Relaxed point defects in Sm3TaO7 (C2221)

Each is one defect in a periodic cell, named by the atoms that it adds and removes. Nearby atoms may have rearranged, and its site needn't be the most stable one. Unless it was free, the lattice is the bulk crystal's, which may come from another functional.

One O vacancy (O41Sm18Ta6, charge +2), loosely relaxed in r2SCAN:
65
Lattice="3.8326 -5.3551 -7.5702 3.8326 5.3551 -7.5702 7.6652 0 7.5702" pbc="T T T"
Sm 7.343 -0.101 -11.339
Sm 5.563 -2.606 -9.5
O 11.514 -0.615 -9.475
O 7.701 1.479 -9.538
Sm 5.901 2.859 -9.541
O 7.564 -1.412 -9.382
O 5.445 1.025 -7.792
O 10.023 1.357 -7.782
O 6.088 -4.018 -7.741
Ta 11.541 0.034 -7.569
Sm 7.962 0.122 -7.6
Sm 3.959 5.28 -7.556
O 10.004 -1.254 -7.371
O 6.135 4.029 -7.389
O 3.794 -1.678 -6.905
O 7.466 -1.432 -5.871
Sm 9.335 -2.778 -5.725
O 11.501 0.622 -5.663
O 3.816 0.786 -5.682
Sm 5.638 2.489 -5.673
Sm 9.795 2.522 -5.653
O 3.795 3.791 -5.684
O 3.822 -4.14 -5.6
Sm 5.753 -2.907 -5.576
O 7.741 1.447 -5.646
O 9.93 -1.232 -4.056
O 6.251 4.06 -4.057
O 2.476 -1.373 -4.04
O 12.929 -1.357 -3.983
O 5.352 -1.253 -3.99
O 9.227 4.092 -3.998
Ta 7.656 -5.339 -3.802
Ta 3.825 0.023 -3.806
Sm 7.496 0.017 -3.804
Ta 11.431 -0.003 -3.773
O 9.212 -4.022 -3.638
O 5.312 1.339 -3.572
O 13.009 1.271 -3.591
O 6.392 -3.9 -3.514
O 2.337 1.303 -3.544
O 10.162 1.407 -3.481
Sm 9.647 -2.545 -2.016
O 11.434 -3.953 -1.914
Sm 5.626 -2.459 -1.871
O 7.667 -1.345 -1.858
O 3.808 -0.601 -1.898
O 7.605 1.526 -1.943
Sm 5.84 2.942 -1.94
Sm 9.41 2.895 -1.89
O 11.505 3.889 -1.888
O 11.455 -0.728 -1.84
O 5.235 1.347 -0.277
O 9.056 -3.911 -0.233
O 9.862 1.051 -0.202
Ta 3.766 0.02 -0.002
Sm 7.334 0.112 -0.04
Ta 11.477 0.079 0.007
O 9.124 4.047 0.228
O 5.256 -1.258 0.27
O 7.796 -1.435 1.746
Sm 9.558 -2.883 1.898
O 3.789 0.672 1.876
O 7.533 1.447 1.877
Sm 9.632 2.455 1.906
Sm 7.481 0.011 3.753

One Sm vacancy (O42Sm17Ta6, charge -3), loosely relaxed in r2SCAN:
65
Lattice="3.8326 -5.3551 -7.5702 3.8326 5.3551 -7.5702 7.6652 0 7.5702" pbc="T T T"
Sm 7.349 0.022 -11.372
O 7.68 -1.372 -9.475
O 11.493 -0.681 -9.454
Sm 5.848 2.958 -9.453
Sm 5.605 -2.502 -9.427
O 7.619 1.488 -9.445
O 6.517 -3.929 -7.878
O 5.161 1.363 -7.866
O 9.871 1.285 -7.749
Sm 7.878 0.003 -7.59
Ta 11.461 0.005 -7.566
O 9.872 -1.284 -7.41
O 5.127 -1.399 -7.297
O 6.512 3.917 -7.282
O 12.672 -1.409 -7.178
Sm 5.842 -2.976 -5.708
Sm 9.444 -2.854 -5.721
O 7.618 -1.498 -5.711
O 3.838 0.626 -5.682
O 11.467 0.708 -5.68
O 7.685 1.371 -5.683
Sm 5.601 2.491 -5.724
Sm 9.715 2.514 -5.644
O 3.812 -3.804 -5.411
O 3.84 3.722 -5.342
O 2.468 -1.344 -4.077
O 10.032 -1.284 -4.086
O 6.4 3.927 -4.082
O 5.389 -1.335 -4.014
O 12.939 -1.28 -3.982
O 9.209 4.076 -3.984
Ta 3.851 -0.038 -3.806
Sm 7.48 -0.014 -3.814
Ta 11.439 0.055 -3.776
Ta 7.659 5.341 -3.783
O 9.146 -4.032 -3.596
O 5.42 1.256 -3.608
O 12.954 1.331 -3.556
O 6.273 -4.052 -3.504
O 2.564 1.362 -3.468
O 10.055 1.377 -3.504
O 11.5 -3.707 -2.204
O 11.489 3.817 -2.121
Sm 5.881 2.842 -1.952
Sm 5.607 -2.513 -1.882
Sm 9.705 -2.461 -1.947
O 7.632 -1.381 -1.942
O 3.893 -0.677 -1.903
O 11.446 -0.607 -1.9
O 7.693 1.489 -1.936
Sm 9.477 2.92 -1.78
O 8.843 -3.931 -0.369
O 5.481 1.282 -0.221
O 9.957 1.327 -0.158
Ta 3.923 -0.01 -0.01
Sm 7.66 0.002 0
Ta 11.456 0.003 -0.005
O 5.488 -1.282 0.199
O 9.937 -1.3 0.175
Sm 9.466 -2.894 1.801
O 7.685 -1.483 1.912
O 3.866 0.637 1.885
O 7.636 1.383 1.912
Sm 9.709 2.473 1.973
Sm 7.423 -0.006 3.82

One Ta vacancy (O42Sm18Ta5, charge -5), loosely relaxed in r2SCAN:
65
Lattice="3.8326 -5.3551 -7.5702 3.8326 5.3551 -7.5702 7.6652 0 7.5702" pbc="T T T"
Sm 7.422 -0.007 -11.32
O 11.493 -0.7 -9.463
Sm 5.89 2.921 -9.477
O 7.676 -1.435 -9.441
O 7.642 1.456 -9.433
Sm 5.594 -2.534 -9.318
O 5.212 1.275 -7.931
O 9.905 1.247 -7.789
O 5.819 -3.925 -7.669
Sm 7.883 0.001 -7.586
Ta 11.469 -0.009 -7.621
Ta 3.81 0.015 -7.514
O 5.808 3.89 -7.463
O 9.91 -1.246 -7.36
O 5.207 -1.297 -7.231
Sm 9.42 -2.925 -5.779
Sm 5.587 2.513 -5.798
Sm 5.888 -2.935 -5.67
O 7.654 -1.463 -5.732
O 3.825 0.698 -5.667
O 11.481 0.689 -5.691
O 7.674 1.425 -5.727
Sm 9.747 2.563 -5.71
O 3.799 -3.994 -5.605
O 3.784 3.871 -5.567
O 2.531 -1.39 -4.147
O 10.096 -1.287 -4.108
O 6.33 3.964 -4.138
O 5.409 -1.285 -4.017
O 13.013 -1.318 -3.967
O 9.173 4.081 -4.013
Sm 7.378 -0.011 -3.866
Ta 11.501 0.011 -3.783
Ta 3.829 -0.064 -3.623
O 5.344 1.284 -3.557
O 13.088 1.266 -3.617
O 6.178 -4.085 -3.462
O 9.164 -4.035 -3.534
O 2.455 1.325 -3.438
O 10.302 1.454 -3.434
O 7.759 1.489 -2.147
Sm 9.695 -2.407 -1.951
O 7.676 -1.368 -2.038
O 11.434 -3.852 -1.93
O 3.836 -0.838 -1.926
O 11.478 -0.677 -1.893
Sm 5.924 2.81 -1.9
O 11.465 3.993 -1.934
Sm 5.594 -2.43 -1.821
Sm 9.445 2.895 -1.836
O 8.938 -3.949 -0.333
O 5.86 1.438 -0.182
O 9.99 1.358 -0.187
Sm 0.33 -0.014 0.018
Sm 7.54 -0.001 -0.006
O 5.849 -1.43 0.155
O 9.992 -1.336 0.191
O 8.973 3.99 0.345
Sm 9.447 -2.885 1.837
O 3.833 0.831 1.938
O 7.678 1.395 2.01
Sm 9.713 2.415 1.986
O 7.736 -1.478 2.091
Ta 3.778 0.047 3.631
Sm 7.348 0.031 3.827

One Ta vacancy (O42Sm18Ta5, charge -4, atomic moments summing to 0.9 μB), loosely relaxed in r2SCAN:
65
Lattice="3.8326 -5.3551 -7.5702 3.8326 5.3551 -7.5702 7.6652 0 7.5702" pbc="T T T"
Sm 7.426 -0.004 -11.324
O 11.493 -0.689 -9.467
Sm 5.892 2.914 -9.497
Sm 5.599 -2.523 -9.354
O 7.676 -1.436 -9.445
O 7.643 1.45 -9.435
O 5.221 1.304 -7.902
O 9.912 1.265 -7.772
O 5.833 -3.97 -7.676
Sm 7.883 0 -7.584
Ta 11.477 -0.009 -7.622
Ta 3.816 0.014 -7.516
O 5.823 3.928 -7.456
O 9.917 -1.265 -7.373
O 5.213 -1.321 -7.256
Sm 9.416 -2.921 -5.762
Sm 5.589 2.501 -5.765
Sm 5.888 -2.928 -5.653
O 7.653 -1.459 -5.725
O 3.832 0.683 -5.664
O 11.485 0.679 -5.692
O 7.675 1.426 -5.716
Sm 9.742 2.548 -5.68
O 3.8 -3.988 -5.616
O 3.788 3.87 -5.586
O 2.517 -1.387 -4.143
O 10.09 -1.289 -4.096
O 6.323 3.967 -4.125
O 5.412 -1.286 -4.007
O 13.015 -1.323 -3.964
O 9.173 4.08 -4.014
Ta 7.613 -5.302 -3.934
Sm 7.394 -0.016 -3.854
Ta 11.498 0.011 -3.786
Ta 3.827 -0.069 -3.627
O 5.348 1.288 -3.564
O 13.083 1.269 -3.62
O 6.177 -4.079 -3.466
O 9.172 -4.036 -3.541
O 10.279 1.45 -3.457
O 2.455 1.322 -3.442
O 7.751 1.481 -2.107
O 7.673 -1.377 -2.016
O 11.441 -3.854 -1.92
Sm 9.699 -2.407 -1.946
O 3.831 -0.846 -1.926
O 11.487 -0.663 -1.894
Sm 5.922 2.821 -1.917
O 11.468 3.986 -1.934
Sm 5.589 -2.437 -1.829
Sm 9.444 2.895 -1.841
O 8.951 -3.956 -0.33
O 5.821 1.403 -0.184
O 10.001 1.355 -0.19
Sm 0.268 -0.014 0.017
Sm 7.569 0.007 -0.007
O 5.816 -1.382 0.164
O 9.998 -1.328 0.192
O 8.985 3.994 0.335
Sm 9.446 -2.884 1.833
O 3.826 0.84 1.939
O 7.727 -1.471 2.049
O 7.676 1.401 1.998
Sm 9.715 2.413 1.978
Sm 7.36 0.029 3.821

One interstitial O atom (O43Sm18Ta6, charge -2), loosely relaxed in r2SCAN:
67
Lattice="3.8326 -5.3551 -7.5702 3.8326 5.3551 -7.5702 7.6652 0 7.5702" pbc="T T T"
Sm 7.701 -0.004 -11.361
Sm 5.875 2.887 -9.57
O 11.446 -0.643 -9.529
O 7.66 1.494 -9.484
Sm 5.602 -2.437 -9.428
O 7.62 -1.38 -9.433
O 5.188 1.37 -7.869
O 6.153 -4.079 -7.772
O 9.929 1.326 -7.766
Ta 11.476 0.013 -7.661
Sm 7.879 0.024 -7.584
O 6.02 4.077 -7.569
O 9.906 -1.27 -7.417
O 5.162 -1.347 -7.321
O 7.645 -4.289 -5.683
O 3.82 -3.958 -5.709
Sm 5.851 -2.796 -5.666
Sm 9.442 -2.8 -5.727
O 7.647 -1.401 -5.709
O 3.815 0.639 -5.667
O 11.483 0.632 -5.72
O 7.653 1.346 -5.703
Sm 5.715 2.625 -5.735
Sm 9.579 2.641 -5.662
O 3.826 3.893 -5.745
O 7.641 4.094 -5.698
O 2.559 -1.383 -4.11
O 10.068 -1.329 -4.058
O 5.422 -1.269 -3.962
O 12.977 -1.307 -3.991
Ta 7.603 5.264 -4.006
O 5.94 4.095 -3.872
Sm 7.492 0.018 -3.805
Ta 11.472 0.04 -3.828
O 9.254 4.071 -3.822
Ta 3.851 0.016 -3.729
O 6.175 -4.079 -3.599
O 9.109 -4.082 -3.599
O 5.405 1.311 -3.633
O 12.952 1.339 -3.615
O 2.502 1.377 -3.469
O 10.049 1.356 -3.537
Sm 9.703 -2.449 -1.96
O 7.691 -1.398 -1.953
O 11.489 -3.866 -1.922
Sm 5.644 -2.485 -1.919
O 3.85 -0.654 -1.858
O 11.465 -0.62 -1.905
O 7.638 1.471 -1.87
Sm 5.82 2.833 -1.885
O 11.474 3.975 -1.91
Sm 9.422 2.868 -1.821
O 9.019 -4.002 -0.329
O 5.175 1.337 -0.235
O 9.954 1.323 -0.173
Sm 0.254 0.032 -0.051
Sm 7.743 -0.044 0.001
Ta 11.476 0.045 0.009
O 5.538 -1.216 0.063
O 9.913 -1.29 0.176
Ta 3.849 -0.081 0.182
O 8.938 3.975 0.286
Sm 9.414 -2.899 1.832
O 7.645 1.392 1.904
O 7.65 -1.473 1.961
Sm 9.721 2.48 1.95
Sm 7.348 0.027 3.811

One interstitial Sm atom (O42Sm19Ta6, charge +3), loosely relaxed in r2SCAN:
67
Lattice="3.8326 -5.3551 -7.5702 3.8326 5.3551 -7.5702 7.6652 0 7.5702" pbc="T T T"
Sm 7.698 0.037 -11.326
Ta 11.204 -0.024 -11.292
Sm 5.563 -2.441 -9.505
O 7.598 -1.429 -9.46
O 11.549 -0.643 -9.485
Sm 5.864 2.785 -9.494
O 7.69 1.457 -9.373
O 6.02 -4.03 -7.854
O 10.365 1.524 -7.865
O 5.369 1.292 -7.789
Sm 7.42 -0.056 -7.584
Ta 3.907 0.001 -7.572
Sm 15.251 -0.006 -7.579
Ta 11.589 0.051 -7.619
O 9.966 -1.125 -7.472
O 5.941 4.026 -7.474
O 5.338 -1.318 -7.316
O 3.813 -3.924 -5.692
Sm 5.888 -2.925 -5.684
O 7.669 -1.512 -5.673
O 11.489 0.5 -5.692
O 3.868 0.707 -5.691
O 7.626 1.311 -5.67
Sm 9.689 2.204 -5.711
Sm 5.662 2.571 -5.664
O 3.834 3.927 -5.659
Sm 9.693 -2.308 -5.643
O 8.79 3.916 -4.193
O 12.799 -1.428 -4.085
O 2.426 -1.316 -4.093
O 5.367 -1.309 -4.015
O 8.949 -4.039 -3.843
O 9.874 -1.087 -3.845
Sm 7.459 -0.051 -3.772
Ta 3.929 -0.003 -3.842
O 5.948 4.025 -3.834
Ta 11.56 0.059 -3.726
O 13.103 1.245 -3.614
O 10.29 1.518 -3.558
O 6.036 -4.018 -3.521
O 2.46 1.329 -3.527
O 5.357 1.283 -3.533
O 11.467 -3.874 -2.026
Sm 9.628 -2.608 -2.005
Sm 9.462 2.977 -2.025
O 11.534 3.999 -1.986
O 7.656 -1.375 -1.853
O 3.784 -0.679 -1.936
O 11.586 -0.634 -1.88
O 7.703 1.505 -1.908
Sm 5.573 -2.427 -1.798
Sm 5.788 2.794 -1.788
O 10.136 1.351 -0.332
O 9.281 -4.068 -0.224
Sm 8.215 0.093 -0.21
Ta 3.517 -0.031 -0.112
O 5.11 1.282 -0.007
O 10.058 -1.292 0.193
O 9.188 4.031 0.173
O 4.941 -1.463 0.345
Sm 5.822 -0.006 1.838
O 7.688 1.381 1.833
Sm 9.78 2.553 1.849
Sm 9.458 -2.878 1.852
O 7.552 -1.451 1.874
O 3.424 0.329 1.875
Sm 8.215 0.049 3.89

One interstitial Ta atom (O42Sm18Ta7, charge +5), loosely relaxed in r2SCAN:
67
Lattice="3.8326 -5.3551 -7.5702 3.8326 5.3551 -7.5702 7.6652 0 7.5702" pbc="T T T"
Ta 9.49 0 -13.215
Sm 7.203 0.174 -11.111
Sm 5.688 -2.523 -9.509
O 7.706 -1.364 -9.548
O 11.48 -0.69 -9.489
O 7.628 1.532 -9.365
Sm 5.835 2.96 -9.381
O 10.031 1.286 -7.825
O 4.925 1.595 -7.809
O 5.522 -1.081 -7.639
Sm 7.912 -0.103 -7.587
Ta 11.457 -0.012 -7.561
O 10.023 -1.318 -7.35
O 6.012 -4.222 -7.253
O 6.413 4.008 -7.053
O 3.961 -4.073 -5.651
Sm 9.411 -2.903 -5.713
Sm 5.546 -2.21 -5.726
O 7.619 -1.526 -5.683
O 4.072 0.179 -5.702
O 11.52 0.679 -5.7
O 7.718 1.311 -5.704
Sm 5.678 2.178 -5.694
Sm 9.721 2.494 -5.719
O 4.146 4.115 -5.676
O 6.451 3.976 -4.309
O 10.018 -1.311 -4.093
O 6.05 -4.23 -4.031
O 2.342 -1.345 -4.012
O 13.01 -1.27 -4.003
O 9.348 4.02 -3.952
O 5.414 -1.156 -3.758
Sm 7.884 -0.073 -3.765
Ta 3.789 0.019 -3.755
Ta 11.441 0.007 -3.818
O 2.283 1.295 -3.7
O 9.988 1.291 -3.586
O 4.993 1.519 -3.574
O 9.079 -3.956 -3.546
O 12.885 1.366 -3.488
Sm 5.728 -2.576 -1.969
O 11.456 -0.682 -1.95
Sm 5.907 2.9 -2.016
O 11.557 -3.868 -1.948
Sm 9.768 -2.449 -1.922
O 7.742 -1.452 -1.903
O 3.647 -0.603 -1.854
O 7.633 1.432 -1.933
Sm 9.481 2.766 -1.862
O 11.46 4.009 -1.902
O 9.094 -4.03 -0.308
O 5.073 1.512 -0.336
Sm 11.067 -5.239 -0.243
Ta 4.089 -0.054 -0.064
Ta 11.48 0.025 -0.105
O 9.924 1.243 -0.14
Sm 7.856 -0.051 -0.029
O 5.523 -1.271 0.05
O 10.108 -1.387 0.22
O 9.158 4.061 0.222
O 7.703 -1.496 1.845
O 7.696 1.44 1.849
Sm 9.425 -2.847 1.88
O 4.073 0.368 1.884
Sm 9.652 2.548 1.88
Sm 7.871 -0.034 3.712
Ta 4.138 -0.098 3.829

One interstitial Ta atom (O42Sm18Ta7, charge +4, atomic moments summing to 0.8 μB), loosely relaxed in r2SCAN:
67
Lattice="3.8326 -5.3551 -7.5702 3.8326 5.3551 -7.5702 7.6652 0 7.5702" pbc="T T T"
Sm 7.251 0.16 -11.104
Sm 5.607 -2.525 -9.453
O 7.642 -1.381 -9.476
O 11.492 -0.671 -9.484
O 7.669 1.537 -9.381
Sm 5.869 2.93 -9.346
O 5.206 1.322 -7.84
O 10.043 1.333 -7.833
Sm 7.996 -0.017 -7.581
Ta 11.49 0.023 -7.552
O 5.161 -1.399 -7.397
O 10.049 -1.285 -7.361
O 6.493 3.896 -7.071
O 3.924 -4.197 -5.702
Sm 9.478 -2.848 -5.702
Sm 5.878 -2.636 -5.696
O 7.715 -1.429 -5.711
O 3.803 0.569 -5.687
O 11.546 0.711 -5.696
O 7.787 1.345 -5.709
Sm 5.701 2.122 -5.701
Sm 9.744 2.58 -5.703
O 4.065 3.944 -5.677
Ta 5.628 5.166 -5.688
O 6.499 3.878 -4.307
O 10.037 -1.263 -4.08
O 5.22 -1.37 -3.986
O 2.33 -1.332 -3.993
O 12.992 -1.269 -3.997
O 9.348 4.204 -3.996
O 5.917 -4.427 -3.89
Ta 3.816 -0.012 -3.794
Sm 7.919 0.026 -3.781
Ta 11.484 0.037 -3.805
O 2.353 1.311 -3.554
O 10.01 1.348 -3.586
O 8.765 -3.752 -3.527
O 5.247 1.297 -3.549
O 12.931 1.38 -3.491
O 11.439 -3.85 -2.052
Sm 5.675 -2.482 -1.953
Sm 5.896 2.898 -2.032
Sm 9.706 -2.386 -1.928
O 7.676 -1.351 -1.934
O 3.79 -0.683 -1.879
O 11.466 -0.639 -1.935
O 7.658 1.502 -1.9
Sm 9.474 2.843 -1.884
O 11.509 3.987 -1.881
Sm 11.088 -5.197 -0.269
O 9.102 -3.987 -0.313
O 5.073 1.545 -0.333
O 9.987 1.328 -0.213
Ta 4.041 0.004 -0.091
Sm 7.876 -0.004 -0.018
Ta 11.467 -0.002 -0.05
O 2.109 0.943 0.046
O 5.508 -1.199 0.127
O 9.955 -1.293 0.188
O 9.163 4.092 0.233
Sm 9.492 -2.834 1.874
O 7.748 -1.492 1.861
O 3.899 0.58 1.863
O 7.722 1.433 1.885
Sm 9.75 2.527 1.896
Sm 7.94 -0.061 3.717
Ta 4.024 -0.012 3.841

O in place of one Sm atom (O43Sm17Ta6, charge +1), loosely relaxed in r2SCAN:
66
Lattice="3.8326 -5.3551 -7.5702 3.8326 5.3551 -7.5702 7.6652 0 7.5702" pbc="T T T"
Sm 7.486 -0.07 -11.507
Sm 5.608 -2.5 -9.488
O 7.633 -1.283 -9.484
O 11.477 -0.608 -9.453
Sm 5.938 2.923 -9.49
O 8.011 1.595 -9.279
O 9.309 1.957 -9.089
O 5.545 1.252 -7.853
O 9.728 1.349 -7.924
O 6.085 -4.032 -7.761
Ta 11.643 -0.078 -7.564
Ta 3.916 0.009 -7.583
Sm 7.511 -0.17 -7.381
O 6.126 4.065 -7.367
O 5.418 -1.326 -7.331
O 9.99 -1.185 -7.31
O 3.778 -3.993 -5.763
Sm 9.456 -2.824 -5.655
O 3.884 0.724 -5.703
O 11.452 0.72 -5.733
Sm 5.644 2.466 -5.734
O 3.859 3.865 -5.688
Sm 5.819 -2.914 -5.621
O 7.627 -1.519 -5.551
O 7.663 1.32 -5.589
Sm 9.648 2.521 -5.562
O 5.198 -1.253 -4.145
O 10.2 -1.323 -4.067
O 13.046 -1.309 -4.099
O 6.427 3.885 -4.104
O 2.292 -1.294 -4.047
O 9.241 4.135 -3.972
Ta 7.714 -5.31 -3.799
Ta 3.803 0 -3.786
Ta 11.559 0.002 -3.807
Sm 7.246 -0.084 -3.673
O 5.967 -4.376 -3.62
O 2.26 1.319 -3.634
O 13.2 1.268 -3.573
O 8.98 -3.887 -3.513
O 5.24 1.339 -3.496
O 10.296 1.444 -3.497
O 11.459 -3.891 -1.922
Sm 9.696 -2.366 -1.891
O 7.748 -1.279 -1.852
O 11.6 -0.647 -1.92
O 3.687 -0.498 -1.896
O 7.642 1.547 -1.87
Sm 9.502 2.843 -1.915
Sm 5.882 2.965 -1.914
O 11.617 3.944 -1.925
O 8.918 -3.914 -0.314
O 5.235 1.373 -0.281
O 10.292 1.421 -0.314
Sm 7.241 -0.078 -0.034
Sm 0.242 0 -0.049
Ta 3.804 0.017 -0.008
O 9.199 4.066 0.231
O 10.238 -1.342 0.271
O 5.166 -1.241 0.446
Sm 9.432 -2.839 1.839
O 7.637 -1.477 1.821
O 7.65 1.386 1.829
O 3.816 0.74 1.902
Sm 9.74 2.397 1.854
Sm 7.812 -0.012 3.73

O in place of one Sm atom (O43Sm17Ta6, charge -1), loosely relaxed in r2SCAN:
66
Lattice="3.8326 -5.3551 -7.5702 3.8326 5.3551 -7.5702 7.6652 0 7.5702" pbc="T T T"
O 7.757 -0.078 -14.164
Ta 11.424 -0.022 -11.363
Sm 7.379 0.085 -11.16
O 7.669 -1.369 -9.469
O 11.459 -0.674 -9.467
Sm 5.841 2.991 -9.456
Sm 5.596 -2.548 -9.43
O 7.617 1.501 -9.423
O 6.567 -3.901 -7.876
O 5.187 1.368 -7.875
O 9.855 1.277 -7.737
Sm 7.879 -0.008 -7.558
Ta 11.454 0.001 -7.573
O 9.862 -1.286 -7.407
O 5.1 -1.412 -7.259
O 6.55 3.897 -7.282
O 3.81 -4.221 -5.734
Sm 5.927 -2.931 -5.718
Sm 9.467 -2.858 -5.726
O 7.641 -1.513 -5.705
O 3.857 0.729 -5.691
O 11.489 0.712 -5.685
O 7.642 1.393 -5.69
Sm 5.663 2.464 -5.745
O 3.842 4.098 -5.717
Sm 9.705 2.508 -5.649
O 2.706 -1.507 -4.19
O 10.149 -1.332 -4.108
O 6.258 3.956 -4.077
O 5.456 -1.321 -4.017
O 13.061 -1.281 -3.966
O 9.115 4.06 -4.015
Ta 3.887 -0.04 -3.832
Sm 7.482 0.011 -3.789
Ta 11.481 0.045 -3.783
O 6.134 -4.079 -3.562
O 9.067 -4.026 -3.578
O 5.423 1.275 -3.622
O 13.028 1.331 -3.578
O 2.518 1.296 -3.508
O 10.08 1.339 -3.512
O 11.478 -3.73 -2.187
O 11.492 3.797 -2.208
O 7.648 -1.371 -1.95
Sm 5.641 -2.498 -1.875
Sm 9.709 -2.458 -1.947
O 3.893 -0.656 -1.92
O 11.489 -0.601 -1.9
O 7.7 1.488 -1.949
Sm 5.89 2.833 -1.924
Sm 9.48 2.913 -1.793
O 8.817 -3.918 -0.376
O 5.52 1.267 -0.202
O 9.963 1.335 -0.165
Ta 3.944 -0.009 -0.014
Sm 7.655 -0.002 -0.022
Ta 11.464 0.016 -0.01
O 5.512 -1.283 0.189
O 9.943 -1.29 0.173
O 8.818 3.922 0.382
Sm 9.392 -2.875 1.767
O 7.689 -1.496 1.934
O 3.853 0.65 1.883
O 7.683 1.392 1.919
Sm 9.645 2.441 1.952
Sm 7.321 0.02 3.833

O in place of one Sm atom (O43Sm17Ta6, charge -3), loosely relaxed in r2SCAN:
66
Lattice="3.8326 -5.3551 -7.5702 3.8326 5.3551 -7.5702 7.6652 0 7.5702" pbc="T T T"
Sm 7.353 -0.021 -11.407
Sm 5.611 -2.514 -9.468
O 7.684 -1.38 -9.546
O 11.496 -0.704 -9.489
O 7.617 1.451 -9.46
Sm 5.851 2.93 -9.478
O 5.205 1.323 -7.88
O 9.853 1.247 -7.786
Sm 7.843 -0.029 -7.631
Ta 11.447 -0.022 -7.599
O 9.858 -1.313 -7.448
O 5.194 -1.407 -7.344
O 6.517 3.895 -7.301
O 3.781 -4.301 -5.962
Sm 5.904 -2.97 -5.767
Sm 9.482 -2.892 -5.747
O 7.635 -1.558 -5.724
O 3.842 0.567 -5.712
O 11.45 0.679 -5.711
O 7.681 1.316 -5.711
Sm 5.608 2.45 -5.745
Sm 9.692 2.466 -5.687
O 3.852 3.65 -5.344
O 3.831 -3.243 -4.876
O 10.042 -1.323 -4.111
O 2.316 -1.228 -4.056
O 6.43 3.89 -4.12
O 5.416 -1.312 -4.032
O 12.946 -1.294 -4.026
O 9.235 4.045 -4.021
Ta 3.844 -0.047 -3.828
Sm 7.49 -0.038 -3.821
Ta 11.436 0.028 -3.81
Ta 7.686 5.31 -3.821
O 6.287 -4.084 -3.563
O 9.162 -4.067 -3.627
O 5.42 1.245 -3.628
O 12.943 1.312 -3.59
O 10.039 1.339 -3.536
O 2.638 1.405 -3.489
O 11.529 -3.745 -2.26
O 11.484 3.772 -2.114
Sm 9.725 -2.511 -1.975
O 7.648 -1.426 -1.969
O 7.69 1.456 -1.959
Sm 5.88 2.824 -1.986
Sm 5.609 -2.559 -1.939
O 3.893 -0.729 -1.938
O 11.459 -0.642 -1.932
Sm 9.469 2.897 -1.812
O 8.816 -3.949 -0.403
O 2.726 1.413 -0.365
O 5.506 1.243 -0.252
O 10.006 1.308 -0.205
Ta 3.928 -0.041 -0.05
Sm 7.604 -0.038 -0.045
Ta 11.474 -0.022 -0.04
O 5.494 -1.318 0.149
O 9.992 -1.35 0.159
O 8.82 3.909 0.363
Sm 9.424 -2.89 1.773
O 7.667 -1.537 1.845
O 3.892 0.612 1.844
O 7.659 1.323 1.882
Sm 9.717 2.447 1.935
Sm 7.492 -0.073 3.798

O in place of one Sm atom (O43Sm17Ta6, charge -5), loosely relaxed in r2SCAN:
66
Lattice="3.8326 -5.3551 -7.5702 3.8326 5.3551 -7.5702 7.6652 0 7.5702" pbc="T T T"
Sm 7.32 -0.088 -11.324
O 7.745 -1.498 -9.499
Sm 5.57 -2.505 -9.377
O 11.528 -0.773 -9.45
O 7.586 1.401 -9.391
Sm 5.802 2.873 -9.423
O 4.995 1.453 -7.854
O 9.956 1.255 -7.772
Sm 7.874 -0.106 -7.587
Ta 11.485 -0.056 -7.573
O 5.737 -0.923 -7.47
O 9.918 -1.354 -7.384
O 3.878 -2.309 -7.344
O 6.487 3.863 -7.256
Sm 5.667 -2.833 -5.903
Sm 9.425 -2.922 -5.675
O 3.852 0.441 -5.672
O 11.48 0.625 -5.688
O 7.699 1.286 -5.683
Sm 5.592 2.372 -5.748
O 7.633 -1.613 -5.636
Sm 9.741 2.426 -5.647
O 3.848 3.62 -5.314
O 3.845 -3.876 -5.188
O 2.43 -1.356 -4.067
O 9.999 -1.325 -4.052
O 6.439 3.826 -4.099
O 5.376 -1.397 -4.011
O 12.919 -1.345 -4.007
O 9.217 4.01 -4.011
Ta 3.843 -0.079 -3.762
Sm 7.518 -0.125 -3.816
Ta 11.456 0.008 -3.797
Ta 7.645 5.288 -3.789
O 9.132 -4.094 -3.578
O 5.448 1.177 -3.603
O 10.051 1.324 -3.518
O 12.933 1.268 -3.514
O 2.642 1.365 -3.451
O 6.262 -4.182 -3.41
O 11.539 -3.718 -2.419
O 11.478 3.817 -2.107
O 7.602 -1.505 -1.976
Sm 5.916 2.789 -1.968
Sm 5.581 -2.6 -1.907
Sm 9.773 -2.502 -1.867
O 3.873 -0.757 -1.882
O 11.463 -0.651 -1.914
O 7.708 1.39 -1.906
Sm 9.512 2.833 -1.757
O 8.918 -4.011 -0.359
O 2.616 1.355 -0.317
O 5.402 1.259 -0.234
O 10.098 1.374 -0.147
Ta 11.468 -0.166 0.001
Ta 3.881 -0.056 0.013
Sm 7.547 -0.074 -0.028
O 9.596 -1.028 0.069
O 5.457 -1.329 0.206
O 8.87 3.886 0.406
Sm 9.65 -2.809 1.645
O 7.694 -1.604 1.912
O 3.851 0.587 1.888
O 7.626 1.305 1.876
Sm 9.724 2.376 1.945
Sm 7.404 -0.108 3.771
